Relaxed structures from a DFT study of these cases:
- an O vacancy with added N near the interface of amorphous HfO2 on amorphous In3GaZn2O8
- an O vacancy near the interface of amorphous HfO2 on amorphous In3GaZn2O8

They can include metastable forms and reference structures, such as a clean host or a free molecule. Learned potentials proposed many of the starting structures, and made any amorphous part.

A periodic cell (Ga10Hf40In30NO159Zn20, net moment 1 μB), relaxed in HSE06:
260
Lattice="11 0 0 0 11 0 0 0 26.6804" pbc="T T T"
O 4.339 5.795 0.323
In 1.723 9.236 0.268
N 4.879 0.101 0.571
O 3.485 8.282 0.711
Ga 0.838 4.077 0.752
O 10.505 5.391 0.917
In 9.648 1.827 0.963
Zn 5.03 1.953 1.115
O 0.419 7.776 1.11
O 7.037 5.33 1.431
Zn 6.903 7.406 1.414
O 7.403 9.683 1.431
O 8.861 7.374 1.568
In 9.605 9.407 1.796
O 0.595 2.588 1.907
O 0.696 10.214 1.896
In 1.901 0.947 1.953
O 1.938 5.072 1.967
In 4.862 9.535 1.992
In 3.661 6.541 2.101
Zn 7.19 0.446 2.241
In 8.899 5.28 2.357
Ga 0.736 6.466 2.406
O 9.216 0.41 2.485
O 3.536 2.187 2.466
O 6.438 2.321 2.527
Zn 5.947 4.166 2.463
O 9.175 3.218 2.78
O 5.382 7.643 2.756
O 3.103 10.423 2.953
Zn 3.017 3.85 3.293
O 2.119 7.37 3.266
O 4.602 5.067 3.45
O 5.785 10.735 3.574
O 10.49 5.99 3.656
In 1.519 9.259 3.703
Zn 4.221 0.872 3.849
O 10.247 9.109 3.887
Zn 7.76 2.44 3.98
In 10.997 3.36 4.009
O 7.892 5.641 4.244
O 0.649 1.291 4.31
In 9.928 0.128 4.526
In 5.754 6.602 4.671
In 9.219 7.401 4.673
O 1.835 4.012 4.771
O 7.264 8.116 4.87
O 8.01 0.7 4.967
In 6.625 9.958 5.335
O 3.456 1.323 5.512
O 9.798 3.69 5.646
O 7.06 3.109 5.694
O 3.816 6.918 5.679
O 1.826 9.296 5.751
Ga 8.085 4.666 5.858
In 2.592 5.273 6.232
In 1.516 1.115 6.256
O 4.726 9.713 6.331
O 6.312 5.531 6.354
O 10.639 0.022 6.532
Ga 3.335 8.478 6.523
O 9.884 7.915 6.555
Ga 4.243 0.409 6.917
Zn 5.501 3.603 6.879
In 7.612 1.438 6.968
Zn 0.298 9.161 6.983
O 7.427 10.371 7.216
O 5.553 1.578 7.404
O 3.83 4.27 7.498
O 8.805 5.303 7.462
O 1.011 5.509 7.493
In 10.569 3.966 7.668
O 2.721 0.279 7.915
O 0.842 2.243 7.92
Ga 9.141 7.035 7.946
O 9.076 2.309 8.077
Zn 6.358 6.056 8.174
O 2.811 8.105 8.254
In 10.296 0.572 8.569
O 7.532 7.551 8.743
O 6.33 4.085 8.812
O 0.468 9.756 8.869
Zn 1.467 6.716 8.986
In 7.024 9.655 9.092
O 10.402 7.015 9.292
Zn 5.418 1.321 9.418
Zn 2.126 1.924 9.358
In 4.301 4.464 9.546
In 2.607 9.78 9.529
O 5.01 10.389 9.578
O 7.286 1.258 9.725
In 8.017 3.361 9.749
O 9.029 10.037 9.739
O 10.032 4.232 9.793
O 5.262 6.417 9.831
O 3.979 2.454 9.888
O 2.655 5.648 10.252
Ga 10.494 8.794 10.263
O 10.421 1.191 10.52
O 2.311 0.441 10.742
O 1.317 8.024 10.715
Ga 9.796 5.898 10.781
In 6.999 7.046 10.987
In 3.769 7.176 11.132
In 8.517 0.58 11.247
O 1.644 2.957 11.186
O 8.005 5.262 11.165
O 6.634 9.061 11.159
O 9.157 7.655 11.328
O 3.563 9.14 11.54
Ga 5.154 10.123 11.538
In 10.606 3.022 11.578
Zn 0.753 0.377 11.848
O 8.512 2.701 11.766
In 3.556 1.913 11.923
O 4.038 4.059 12.112
In 2.027 4.775 12.108
O 10.797 9.68 12.088
O 5.418 0.877 12.22
O 10.871 5.227 12.169
O 5.399 6.741 12.543
In 1.314 8.313 12.787
Zn 8.045 4.206 12.903
O 8.055 10.695 13.02
In 9.115 8.793 13.082
O 10.825 1.513 13.156
O 2.592 6.587 13.173
Ga 4.971 5.089 13.271
O 2.616 1.004 13.562
O 5.202 9.854 13.668
O 6.39 4.089 13.796
O 10.692 7.486 13.863
O 1.231 3.931 13.954
Zn 5.869 8.046 13.973
O 7.728 7.74 14.097
Hf 6.362 0.412 14.205
Zn 3.373 10.366 14.329
O 9.194 4.598 14.416
Hf 10.971 5.576 14.373
Zn 9.79 0.736 14.696
Hf 1.192 2.03 14.683
O 2.232 8.765 14.653
O 4.321 5.298 15.009
O 5.214 1.923 15.092
Hf 3.135 6.993 15.342
O 8.079 0.446 15.385
O 0.494 10.954 15.39
Zn 8.292 6.716 15.568
O 10.444 2.442 15.663
O 4.893 7.976 15.666
Hf 5.827 3.892 15.769
O 1.485 5.914 15.821
O 2.466 2.381 16.227
O 5.868 10.764 16.18
O 10.008 5.949 16.255
O 3.121 10.72 16.285
O 7.489 2.802 16.383
Hf 9.255 3.867 16.435
O 6.964 5.441 16.383
Hf 1.374 9.738 16.668
Hf 4.347 1.211 16.842
O 7.644 7.934 17.061
Hf 5.815 8.932 17.194
Hf 7.788 0.914 17.312
O 4.675 3.388 17.34
O 2.494 7.828 17.264
O 10.801 8.291 17.379
O 0.139 4.112 17.597
Hf 0.649 6.417 17.645
O 9.474 10.684 17.665
Hf 2.016 3.314 17.908
O 9.246 2.075 18.249
O 8.636 4.651 18.22
O 5.95 1.269 18.321
Hf 7.083 6.02 18.347
Hf 9.044 8.808 18.338
O 5.314 7.386 18.421
O 4.5 9.893 18.517
O 7.224 10.022 18.515
O 1.289 10.672 18.469
O 3.365 1.889 18.671
O 2.186 5.182 18.705
O 0.898 2.132 19.121
Hf 10.487 0.565 19.227
O 5.984 4.807 19.329
Hf 5.246 2.993 19.443
Hf 10.055 3.675 19.433
Hf 3.624 8.142 19.377
O 10.691 5.875 19.505
O 8.356 7.184 19.492
O 1.508 7.719 19.741
O 10.015 9.49 19.999
Hf 5.9 10.695 20.024
Hf 2.503 0.673 20.076
O 6.821 2.437 20.525
Hf 1.537 5.782 20.631
O 4.518 1.036 20.71
O 9.838 1.941 20.709
O 8.722 4.488 20.739
O 3.631 6.563 20.651
O 2.726 9.711 20.727
O 5.081 9.025 20.891
O 0.647 0.184 20.994
O 0.498 3.993 21.026
O 4.298 3.686 21.144
Hf 9.309 6.334 21.132
Hf 0.717 9.075 21.179
O 7.331 10.636 21.372
O 2.309 1.919 21.705
O 0.112 6.98 21.877
Hf 7.492 3.476 22.008
Hf 0.333 2.147 22.07
O 8.053 7.601 22.087
Hf 4.398 5.489 22.224
O 6.415 5.194 22.389
O 2.265 5.635 22.529
Hf 4.16 2.145 22.641
Hf 3.916 9.133 22.58
Hf 8.233 9.516 22.637
O 1.972 8.559 22.803
O 10.242 9.408 22.791
O 4.25 0.027 23.094
O 8.859 5.354 23.076
O 6.194 2.336 23.279
O 8.884 2.607 23.302
O 4.816 7.372 23.253
O 4.046 4.044 23.629
O 0.601 0.683 23.712
O 0.417 3.253 23.807
Hf 7.266 6.578 23.792
Hf 1.357 6.871 23.814
O 7.306 8.639 24.235
O 8.604 10.896 24.258
O 3.184 1.821 24.527
Hf 9.714 4.217 24.554
Hf 7.532 1.706 24.704
Hf 10.528 10.252 24.68
O 3.73 9.192 24.823
O 10.946 5.912 24.904
O 5.757 5.809 24.992
O 2.822 6.306 25.027
O 6.12 0.184 25.052
Hf 4.087 0.117 25.236
O 0.609 8.513 25.229
Hf 1.161 1.918 25.251
O 8.037 3.512 25.496
O 8.428 6.25 25.476
Hf 3.851 4.363 25.593
Hf 4.495 7.408 25.591
Hf 7.353 9.847 26.03
O 10.843 0.584 26.178
O 10.599 3.135 26.206
O 9.338 9.146 26.214
O 2.17 3.516 26.275
Zn 6.76 4.707 26.31
O 5.276 3.243 26.406
Hf 10.045 7.104 26.361
O 2.362 0.289 26.503
O 6.088 8.279 26.505
O 7.967 0.968 26.647

A periodic cell (Ga10Hf40In30NO159Zn20, charge -1), relaxed in HSE06:
260
Lattice="11 0 0 0 11 0 0 0 26.6804" pbc="T T T"
O 5.259 3.354 0.005
In 1.792 9.177 0.232
O 4.331 5.788 0.35
N 3.793 0.26 0.655
Ga 0.823 4.071 0.741
O 3.566 8.278 0.665
O 10.433 5.451 0.901
In 9.704 1.813 0.976
Zn 4.868 1.818 1.098
O 0.35 7.793 1.117
O 6.752 9.876 1.258
O 7.067 5.464 1.411
Zn 6.866 7.593 1.606
In 9.898 9.377 1.811
O 0.9 10.235 1.822
O 0.633 2.553 1.874
O 1.905 5.095 1.929
In 2.101 0.963 1.992
Zn 5.752 4.147 2.011
In 4.71 9.758 2.016
Zn 7.215 0.505 2.142
In 3.681 6.609 2.109
O 8.725 7.648 2.262
O 9.21 0.271 2.425
O 6.43 2.321 2.381
In 8.851 5.276 2.396
Ga 0.716 6.462 2.408
O 3.581 2.312 2.665
O 9.169 3.195 2.782
O 5.288 7.795 2.833
O 2.099 7.389 3.23
O 4.656 5.111 3.343
O 3.096 10.493 3.322
Zn 3.017 3.978 3.358
O 5.774 10.867 3.625
O 10.509 5.886 3.651
Zn 7.621 2.461 3.907
In 1.605 9.241 3.892
Zn 4.271 1.026 3.999
In 10.969 3.477 4.025
O 10.449 9.2 3.97
O 7.884 5.661 4.271
O 0.6 1.427 4.37
In 9.943 0.198 4.516
In 9.137 7.494 4.495
In 5.74 6.577 4.646
O 1.814 4.095 4.817
O 8.024 0.727 4.93
O 7.186 8.116 4.977
In 6.579 9.985 5.333
O 3.452 1.453 5.641
O 7.036 3.101 5.66
O 9.777 3.74 5.692
O 3.831 6.899 5.774
Ga 8.06 4.672 5.851
O 1.857 9.122 5.949
In 1.49 1.26 6.284
In 2.579 5.287 6.31
O 6.256 5.47 6.333
O 4.715 9.742 6.429
O 10.668 0.05 6.549
O 9.825 7.91 6.451
Ga 3.412 8.434 6.686
In 7.622 1.459 6.917
Zn 5.465 3.581 6.863
Ga 4.216 0.441 6.983
Zn 0.212 9.157 6.961
O 7.444 10.4 7.202
O 5.571 1.577 7.433
O 3.795 4.218 7.539
O 8.709 5.325 7.498
O 0.977 5.551 7.537
In 10.514 4.011 7.694
O 2.668 0.346 7.942
Ga 9.093 7.084 7.875
O 0.81 2.317 7.961
O 9.052 2.304 8.091
Zn 6.461 5.999 8.137
O 3.003 8.079 8.499
In 10.284 0.574 8.578
O 7.51 7.6 8.717
O 6.338 4.024 8.813
O 0.467 9.728 8.877
Zn 1.369 6.695 9.053
In 7.012 9.7 9.08
O 10.324 7.036 9.259
Zn 5.431 1.339 9.444
Zn 2.086 2.013 9.402
In 2.565 9.905 9.51
In 4.339 4.429 9.562
O 4.955 10.414 9.581
O 5.34 6.356 9.75
O 9.032 10.044 9.743
O 7.285 1.214 9.773
In 8.015 3.33 9.771
O 10.011 4.24 9.805
O 3.974 2.441 9.917
O 2.691 5.649 10.229
Ga 10.464 8.783 10.268
O 10.425 1.215 10.523
In 3.789 7.351 10.643
O 1.239 7.921 10.736
O 2.278 0.495 10.777
Ga 9.765 5.91 10.773
In 6.983 7.059 10.997
O 6.564 9.06 11.112
O 1.635 3.006 11.184
O 7.98 5.27 11.166
In 8.546 0.576 11.275
O 9.126 7.663 11.334
O 3.49 9.139 11.526
Ga 5.104 10.13 11.545
In 10.61 3.048 11.62
O 8.515 2.705 11.788
Zn 0.727 0.37 11.87
In 3.546 1.936 11.953
O 4.029 4.061 12.113
In 2.042 4.831 12.085
O 10.794 9.669 12.078
O 5.399 0.881 12.226
O 10.864 5.251 12.151
O 5.259 6.792 12.448
In 1.322 8.298 12.785
Zn 8.08 4.241 12.913
O 8.033 10.656 13.012
In 9.107 8.776 13.105
O 10.799 1.497 13.165
Ga 4.974 5.139 13.218
O 2.252 6.47 13.416
O 2.609 0.997 13.572
O 5.173 9.842 13.632
O 6.399 4.15 13.758
O 1.208 3.888 13.923
O 10.659 7.541 13.911
Zn 5.806 8.016 13.926
O 7.671 7.688 14.043
Hf 6.355 0.388 14.193
Zn 3.366 10.357 14.339
O 9.265 4.618 14.393
Hf 0.069 5.626 14.366
Zn 9.795 0.712 14.722
Hf 1.186 2.027 14.682
O 2.241 8.761 14.659
O 4.335 5.31 14.972
O 5.234 1.926 15.059
O 8.075 0.414 15.38
Hf 3.107 6.96 15.361
O 0.492 10.93 15.383
Zn 8.31 6.719 15.534
O 10.441 2.413 15.678
Hf 5.844 3.899 15.727
O 4.879 7.967 15.651
O 1.52 5.822 15.913
O 5.841 10.739 16.138
O 2.473 2.388 16.214
O 10.038 5.968 16.241
O 7.515 2.804 16.336
O 3.115 10.73 16.288
Hf 9.279 3.884 16.393
O 6.98 5.439 16.358
Hf 1.379 9.724 16.661
Hf 4.354 1.22 16.812
O 7.659 7.931 17.042
Hf 5.817 8.917 17.17
Hf 7.808 0.919 17.3
O 4.705 3.38 17.306
O 2.483 7.824 17.263
O 10.802 8.291 17.386
O 0.129 4.096 17.596
Hf 0.645 6.422 17.665
O 9.487 10.666 17.665
Hf 2.004 3.308 17.899
O 9.245 2.054 18.244
O 8.64 4.64 18.189
O 5.958 1.255 18.274
Hf 7.087 6.003 18.329
Hf 9.045 8.792 18.348
O 5.321 7.362 18.395
O 4.523 9.872 18.508
O 7.239 10.018 18.498
O 1.305 10.662 18.457
O 3.376 1.89 18.655
O 2.2 5.157 18.714
O 0.9 2.118 19.116
Hf 10.504 0.541 19.218
O 6.001 4.775 19.315
Hf 5.259 2.96 19.413
Hf 10.04 3.659 19.408
Hf 3.646 8.131 19.377
O 10.69 5.877 19.491
O 8.352 7.159 19.482
O 1.528 7.699 19.734
O 10.037 9.456 20.017
Hf 5.946 10.684 20.025
Hf 2.529 0.647 20.065
O 6.838 2.352 20.475
Hf 1.557 5.764 20.617
O 4.536 1.002 20.688
O 9.826 1.916 20.684
O 8.713 4.462 20.722
O 3.66 6.55 20.653
O 2.754 9.685 20.719
O 5.13 9.008 20.861
O 0.673 0.163 20.973
O 0.481 4.003 20.985
O 4.346 3.628 21.137
Hf 9.333 6.307 21.125
Hf 0.761 9.055 21.198
O 7.377 10.604 21.383
O 2.324 1.905 21.686
O 0.151 6.952 21.875
Hf 0.331 2.148 22.015
Hf 7.498 3.39 21.972
O 8.128 7.621 22.071
Hf 4.432 5.423 22.204
O 6.452 5.119 22.35
O 2.303 5.542 22.494
Hf 4.173 2.095 22.646
Hf 4.019 9.055 22.584
Hf 8.35 9.539 22.654
O 2.074 8.476 22.802
O 10.365 9.41 22.842
O 8.869 5.37 23.044
O 5.016 7.267 23.148
O 4.204 10.992 23.064
O 6.211 2.239 23.257
O 8.884 2.585 23.282
O 0.391 0.814 23.614
O 4.098 3.983 23.638
O 0.425 3.307 23.744
Hf 7.226 6.585 23.704
Hf 1.416 6.789 23.785
O 7.309 8.659 24.161
O 8.651 10.86 24.317
Hf 9.683 4.187 24.499
O 3.167 1.812 24.553
Hf 7.545 1.638 24.735
O 4.048 9.068 24.732
Hf 10.768 10.25 24.736
O 0.004 5.803 24.864
O 5.778 5.701 24.967
O 2.924 6.267 24.969
Hf 3.933 0.031 25.215
O 6.032 0.195 25.233
Hf 1.113 1.978 25.152
O 0.535 8.283 25.19
O 7.999 3.489 25.448
O 8.463 6.255 25.42
O 1.851 10.588 25.35
Hf 3.888 4.346 25.608
Hf 4.625 7.342 25.631
Hf 7.361 9.792 25.977
O 10.838 0.702 26.204
O 10.59 3.213 26.175
O 2.165 3.526 26.241
Hf 10.136 7.041 26.215
Zn 6.932 4.843 26.284
O 6.33 8.033 26.415
O 9.35 9.107 26.351
O 8.009 0.98 26.663

A periodic cell (Ga10Hf40In30NO159Zn20, charge +4, net moment 1 μB), relaxed in HSE06:
260
Lattice="11 0 0 0 11 0 0 0 26.6804" pbc="T T T"
O 6.119 8.479 0.041
In 1.688 9.284 0.183
O 4.333 5.82 0.312
Ga 0.766 4.087 0.737
O 3.467 8.343 0.701
N 5.167 0.221 0.862
In 9.634 1.741 0.903
O 10.473 5.464 0.912
O 6.35 10.872 1.011
O 0.346 7.84 1.097
Zn 5.084 2.379 1.313
O 7.003 5.259 1.426
Zn 6.815 7.237 1.387
O 8.735 7.503 1.62
In 9.808 9.338 1.769
In 1.934 0.958 1.92
O 0.595 2.548 1.857
O 0.763 10.233 1.886
O 1.844 5.048 2.016
In 3.599 6.413 2.102
In 4.626 9.363 2.189
In 8.88 5.267 2.314
O 9.068 0.205 2.378
Ga 0.673 6.494 2.39
O 3.547 2.175 2.5
O 9.198 3.161 2.634
O 6.381 2.36 2.795
O 5.332 7.533 2.778
Zn 7.224 0.582 2.901
Zn 6.197 4.283 2.937
O 3.095 10.465 3.03
O 2.092 7.405 3.191
Zn 3 3.807 3.374
O 4.525 5.036 3.512
O 10.376 6.052 3.64
O 5.744 10.533 3.639
In 1.521 9.278 3.756
Zn 4.268 0.888 3.902
In 0.017 3.254 3.94
O 10.312 9.12 3.902
O 7.614 5.298 4.106
Zn 8.048 2.664 4.198
O 0.654 1.2 4.267
In 9.917 0.095 4.557
In 5.635 6.577 4.723
In 9.264 7.455 4.698
O 1.778 3.94 4.81
O 7.284 8.002 4.802
O 7.975 0.675 4.89
O 9.617 3.497 5.442
In 6.612 9.803 5.441
O 3.474 1.269 5.554
O 3.728 6.881 5.682
O 6.975 3.073 5.83
O 1.828 9.289 5.789
Ga 7.926 4.681 5.896
In 1.522 1.066 6.26
In 2.559 5.207 6.274
O 6.301 5.606 6.398
O 4.724 9.618 6.389
O 10.635 0.004 6.532
O 9.857 7.957 6.581
Ga 3.295 8.422 6.582
Ga 4.227 0.323 6.971
In 7.58 1.393 7.022
Zn 5.433 3.49 6.993
Zn 0.308 9.148 7.03
O 7.485 10.319 7.214
O 8.906 5.301 7.314
O 5.531 1.483 7.453
O 0.953 5.454 7.477
In 10.536 3.902 7.639
O 3.82 4.275 7.558
O 2.696 0.214 7.939
O 0.849 2.22 7.897
O 9.087 2.296 8.046
Ga 9.147 7.004 7.951
Zn 6.273 6.067 8.227
O 2.771 8.048 8.295
In 10.292 0.553 8.568
O 7.537 7.499 8.749
O 6.322 4.087 8.829
O 0.46 9.745 8.895
Zn 1.44 6.647 8.997
In 7.043 9.589 9.111
O 10.413 6.985 9.288
Zn 2.13 1.898 9.355
Zn 5.424 1.258 9.472
In 4.295 4.441 9.625
In 2.582 9.733 9.576
O 5.056 10.324 9.584
O 7.309 1.255 9.677
O 9.028 10.019 9.737
In 8 3.351 9.771
O 9.999 4.222 9.771
O 3.989 2.417 9.881
O 5.242 6.409 9.878
O 2.628 5.625 10.278
Ga 10.489 8.765 10.269
O 10.415 1.18 10.509
O 1.317 8.02 10.745
O 2.319 0.425 10.753
Ga 9.79 5.874 10.79
In 6.981 7.015 11.042
In 8.5 0.557 11.225
O 1.658 2.928 11.2
O 8.002 5.239 11.203
In 3.725 7.169 11.153
O 6.697 9.05 11.211
O 9.165 7.628 11.309
In 10.609 3.014 11.546
O 3.576 9.136 11.555
Ga 5.184 10.08 11.556
Zn 0.728 0.345 11.791
O 8.516 2.666 11.767
In 3.583 1.88 11.906
O 4.059 4.048 12.097
In 2.03 4.742 12.137
O 10.776 9.669 12.109
O 5.462 0.86 12.198
O 10.868 5.184 12.176
O 5.37 6.755 12.563
In 1.268 8.288 12.817
Zn 8.068 4.157 12.924
O 10.86 1.514 13.143
In 9.084 8.753 13.055
O 8.144 10.726 13.057
O 2.575 6.58 13.203
Ga 4.989 5.087 13.256
O 2.707 0.975 13.59
O 5.233 9.85 13.662
O 6.412 4.113 13.811
O 10.65 7.432 13.859
O 1.25 3.886 13.983
Zn 5.848 8.032 14.022
O 7.702 7.699 14.069
Hf 6.36 0.429 14.208
O 9.277 4.408 14.438
Hf 10.972 5.524 14.384
Zn 3.427 10.289 14.368
Zn 9.731 0.629 14.489
Hf 1.283 1.943 14.614
O 2.176 8.778 14.684
O 4.342 5.318 15.002
O 5.207 1.955 15.076
Hf 3.134 6.985 15.322
O 0.475 0.071 15.413
O 8.082 0.457 15.383
O 10.329 2.468 15.576
Zn 8.299 6.81 15.594
O 4.852 8.02 15.701
Hf 5.815 3.91 15.761
O 1.478 5.927 15.826
O 2.439 2.357 16.225
O 9.963 5.964 16.24
O 5.828 10.77 16.158
O 3.13 10.69 16.323
O 7.437 2.799 16.399
O 7.088 5.379 16.392
Hf 9.12 3.953 16.525
Hf 1.33 9.762 16.653
Hf 4.332 1.231 16.804
O 7.615 7.951 17.078
Hf 7.824 0.93 17.288
O 4.622 3.451 17.34
O 2.487 7.843 17.284
O 10.795 8.297 17.316
Hf 5.815 8.987 17.256
O 0.127 4.123 17.546
Hf 0.6 6.407 17.625
O 9.535 10.706 17.665
Hf 2.015 3.323 17.894
O 9.287 2.129 18.16
O 5.939 1.308 18.255
O 8.639 4.701 18.302
Hf 9.062 8.835 18.328
Hf 7.055 6.058 18.361
O 5.282 7.331 18.377
O 7.254 10.086 18.461
O 1.369 10.635 18.48
O 3.369 1.88 18.655
O 2.176 5.215 18.685
O 4.6 9.816 18.73
O 0.886 2.13 19.059
Hf 3.485 8.084 19.163
Hf 10.522 0.543 19.25
Hf 5.2 2.999 19.382
Hf 10.104 3.684 19.426
O 6.079 4.758 19.401
O 10.689 5.873 19.504
O 8.341 7.205 19.481
O 1.461 7.728 19.734
O 10.146 9.416 19.921
Hf 6.215 0.017 20.103
Hf 2.613 0.584 20.055
O 6.796 2.246 20.442
Hf 1.543 5.795 20.613
O 3.668 6.663 20.596
O 4.55 1.092 20.726
O 9.895 1.958 20.673
O 2.962 9.603 20.738
O 8.775 4.468 20.783
O 7.999 10.87 20.945
O 0.746 0.14 20.976
O 0.555 4.003 20.993
O 4.296 3.738 21.092
Hf 9.314 6.358 21.127
Hf 0.734 9.056 21.209
O 2.322 1.941 21.608
O 5.849 9.644 21.633
Hf 7.44 3.437 21.878
O 0.133 6.987 21.884
Hf 0.379 2.156 22.011
O 8.017 7.628 22.04
Hf 4.422 5.559 22.148
O 6.434 5.17 22.381
Hf 7.995 9.596 22.41
O 2.308 5.68 22.503
Hf 4.099 2.251 22.587
Hf 4.053 9.196 22.582
O 10.118 9.405 22.718
O 2.013 8.604 22.842
O 4.006 0.144 23.112
O 8.907 5.473 23.071
O 6.139 2.311 23.161
O 8.8 2.681 23.236
O 4.867 7.366 23.182
O 4.074 4.134 23.598
O 0.535 0.717 23.661
Hf 7.252 6.604 23.723
O 0.362 3.275 23.758
Hf 1.377 6.914 23.771
O 8.454 10.886 24.083
O 7.136 8.665 24.2
O 3.103 1.963 24.511
Hf 9.682 4.271 24.5
Hf 10.423 10.28 24.539
Hf 7.494 1.798 24.625
O 3.892 9.257 24.787
O 10.966 5.938 24.906
O 5.786 5.906 25.038
O 2.871 6.426 25.023
Hf 4.029 0.242 25.117
O 6.012 0.316 25.081
Hf 1.093 1.982 25.202
O 0.516 8.562 25.197
O 7.981 3.588 25.427
Hf 3.787 4.416 25.542
O 8.407 6.339 25.451
Hf 4.554 7.464 25.608
Hf 7.337 9.889 25.784
O 10.917 0.547 26.133
O 10.544 3.155 26.183
O 2.103 3.606 26.239
O 9.236 9.214 26.234
O 5.203 3.209 26.329
Zn 6.683 4.684 26.311
Hf 10.017 7.135 26.281
O 8.124 0.946 26.39
O 2.504 0.288 26.545
